Relaxed surfaces of Ti8ON4 (R-3m)

Miller indices refer to the conventional cell with roughly a = 6.0 Å, c = 14.6 Å. A slab's termination, or an adsorbate's site, needn't be the most stable one. Unless it was free, the lattice is the bulk crystal's, which may come from another functional.

A (01-12) slab (8 N, 2 O and 16 Ti atoms), relaxed in RPBE with the first 13 atoms held:
26
Lattice="5.9755 0 0 0 6.0634 0 0 0 21.1579" pbc="T T F"
N 2.952 0 6.037
O 5.94 0 6.02
N 2.955 3.032 6.024
Ti 1.565 1.494 6.232
Ti 1.565 4.569 6.232
Ti 4.379 1.482 6.281
Ti 4.379 4.581 6.281
Ti 2.889 0 8.223
Ti 2.895 3.032 8.232
Ti 0.004 0 8.294
N 1.45 1.516 8.263
Ti 0.01 3.032 8.302
N 1.45 4.548 8.263
Ti 1.376 1.51 10.349
Ti 1.376 4.553 10.349
N 5.895 0 10.377
O 2.911 3.032 10.362
N 5.894 3.032 10.388
Ti 4.43 1.501 10.456
Ti 4.43 4.562 10.456
Ti 5.799 0 12.417
Ti 3.008 3.032 12.423
Ti 5.784 3.032 12.449
Ti 3.009 0 12.47
N 4.397 1.517 12.676
N 4.397 4.546 12.676

A (01-12) slab (8 N, 2 O and 16 Ti atoms), relaxed in RPBE with the first 13 atoms held:
26
Lattice="5.9755 0 0 0 6.0634 0 0 0 21.1579" pbc="T T F"
N 4.385 1.516 5.992
N 4.385 4.547 5.992
Ti 2.997 0 6.202
Ti 5.783 0 6.241
Ti 3.001 3.032 6.227
Ti 5.773 3.032 6.205
Ti 4.439 1.519 8.232
Ti 4.439 4.545 8.232
N 5.887 0 8.267
Ti 1.36 1.519 8.302
O 2.899 3.032 8.267
N 5.887 3.032 8.267
Ti 1.36 4.545 8.302
Ti -0.001 0 10.355
Ti 2.922 0 10.432
N 1.449 1.511 10.382
Ti 2.885 3.032 10.403
Ti 5.969 3.032 10.382
N 1.449 4.553 10.382
Ti 1.563 1.492 12.411
Ti 4.379 1.483 12.376
Ti 1.563 4.571 12.411
Ti 4.379 4.581 12.376
N 2.952 0 12.617
O 5.941 0 12.638
N 2.949 3.032 12.622

A (01-12) slab with H added as an adsorbate (1 H, 16 N, 4 O and 32 Ti atoms), relaxed in RPBE with the first 26 atoms held:
53
Lattice="5.9755 6.0634 0 -5.9755 6.0634 0 0 0 21.1579" pbc="T T F"
N 2.955 3.032 6.024
N -3.024 6.063 6.037
O -0.035 6.063 6.02
N 2.952 6.063 6.037
O 5.94 6.063 6.02
N 2.955 9.095 6.024
Ti -4.41 4.569 6.232
Ti 1.565 4.569 6.232
Ti -4.41 7.557 6.232
Ti 1.565 7.557 6.232
Ti -1.597 4.581 6.281
Ti 4.379 4.581 6.281
Ti -1.597 7.546 6.281
Ti 4.379 7.546 6.281
Ti 2.895 3.032 8.232
Ti -3.087 6.063 8.223
Ti 2.889 6.063 8.223
Ti 2.895 9.095 8.232
N 1.45 1.516 8.263
Ti 0.01 3.032 8.302
N 1.45 4.548 8.263
Ti -5.971 6.063 8.294
Ti 0.004 6.063 8.294
N 1.45 7.579 8.263
Ti 0.01 9.095 8.302
N 1.45 10.611 8.263
Ti 1.377 1.508 10.348
Ti 1.373 4.553 10.344
Ti 1.374 7.573 10.348
Ti 1.374 10.613 10.348
N -0.083 3.031 10.39
O 2.916 3.035 10.359
N -0.078 6.062 10.381
N 5.889 6.063 10.374
N -0.082 9.095 10.393
O 2.911 9.094 10.365
Ti -1.547 4.564 10.455
Ti 4.429 4.56 10.454
Ti -1.542 7.565 10.453
Ti 4.424 7.567 10.455
Ti -2.962 3.023 12.428
Ti -0.186 6.065 12.422
Ti 5.784 6.053 12.414
Ti -2.973 9.104 12.421
H 1.399 1.549 12.473
Ti -0.19 3.035 12.452
Ti -2.971 6.055 12.47
Ti 3.004 6.068 12.481
Ti -0.198 9.089 12.453
N -1.579 4.544 12.677
N 4.39 4.545 12.676
N -1.586 7.58 12.679
N 4.4 7.575 12.686

A (01-12) slab with H added as an adsorbate (1 H, 16 N, 4 O and 32 Ti atoms), relaxed in RPBE with the first 26 atoms held:
53
Lattice="5.9755 6.0634 0 -5.9755 6.0634 0 0 0 21.1579" pbc="T T F"
N 2.955 3.032 6.024
N -3.024 6.063 6.037
O -0.035 6.063 6.02
N 2.952 6.063 6.037
O 5.94 6.063 6.02
N 2.955 9.095 6.024
Ti -4.41 4.569 6.232
Ti 1.565 4.569 6.232
Ti -4.41 7.557 6.232
Ti 1.565 7.557 6.232
Ti -1.597 4.581 6.281
Ti 4.379 4.581 6.281
Ti -1.597 7.546 6.281
Ti 4.379 7.546 6.281
Ti 2.895 3.032 8.232
Ti -3.087 6.063 8.223
Ti 2.889 6.063 8.223
Ti 2.895 9.095 8.232
N 1.45 1.516 8.263
Ti 0.01 3.032 8.302
N 1.45 4.548 8.263
Ti -5.971 6.063 8.294
Ti 0.004 6.063 8.294
N 1.45 7.579 8.263
Ti 0.01 9.095 8.302
N 1.45 10.611 8.263
Ti 1.371 4.556 10.349
Ti 1.371 7.571 10.349
Ti 1.379 1.509 10.351
N -0.079 3.03 10.385
O 2.918 3.04 10.358
N -0.086 6.063 10.384
N 5.908 6.063 10.399
N -0.079 9.097 10.385
O 2.918 9.087 10.358
Ti 1.379 10.618 10.351
Ti -1.551 4.562 10.456
Ti 4.442 4.574 10.459
Ti -1.551 7.565 10.456
Ti 4.442 7.553 10.459
Ti -2.954 3.017 12.408
Ti -0.192 3.054 12.438
Ti -0.202 6.063 12.422
Ti -2.954 9.109 12.408
Ti -0.192 9.073 12.438
Ti 3.056 6.063 12.469
Ti 5.901 6.063 12.475
Ti -3.037 6.063 12.585
N -1.605 4.556 12.681
N 4.442 4.555 12.67
N -1.605 7.571 12.681
N 4.442 7.572 12.67
H -4.585 6.063 13.693

A (01-12) slab with H added as an adsorbate (1 H, 16 N, 4 O and 32 Ti atoms), relaxed in RPBE with the first 26 atoms held:
53
Lattice="5.9755 6.0634 0 -5.9755 6.0634 0 0 0 21.1579" pbc="T T F"
N -1.59 4.547 5.992
N 4.385 4.547 5.992
N -1.59 7.58 5.992
N 4.385 7.58 5.992
Ti -2.974 3.032 6.227
Ti -0.202 3.032 6.205
Ti -2.978 6.063 6.202
Ti -0.192 6.063 6.241
Ti 2.997 6.063 6.202
Ti 5.783 6.063 6.241
Ti -2.974 9.095 6.227
Ti -0.202 9.095 6.205
Ti -1.537 4.545 8.232
Ti 4.439 4.545 8.232
Ti -1.537 7.582 8.232
Ti 4.439 7.582 8.232
Ti 1.36 1.519 8.302
N -0.089 3.032 8.267
O 2.899 3.032 8.267
Ti 1.36 4.545 8.302
N -0.089 6.063 8.267
N 5.887 6.063 8.267
Ti 1.36 7.582 8.302
N -0.089 9.095 8.267
O 2.899 9.095 8.267
Ti 1.36 10.608 8.302
N 1.451 1.51 10.378
Ti -0.014 3.032 10.381
Ti 2.889 3.031 10.399
N 1.451 4.553 10.379
Ti -5.973 6.062 10.353
Ti -3.048 6.058 10.431
Ti 0.002 6.065 10.353
Ti 2.927 6.068 10.431
N 1.449 7.574 10.383
Ti -0.008 9.095 10.382
Ti 2.883 9.095 10.403
N 1.449 10.616 10.383
Ti -4.41 4.568 12.412
Ti -1.601 4.589 12.372
Ti 1.571 4.574 12.405
Ti 4.377 4.579 12.383
Ti -1.599 7.547 12.383
Ti 4.375 7.538 12.372
Ti -4.404 7.553 12.405
Ti 1.566 7.559 12.412
H 0.003 3.031 12.459
N 2.958 3.032 12.625
N -3.022 6.063 12.618
O -0.036 6.072 12.643
N 2.953 6.064 12.618
O 5.94 6.054 12.643
N 2.947 9.095 12.63
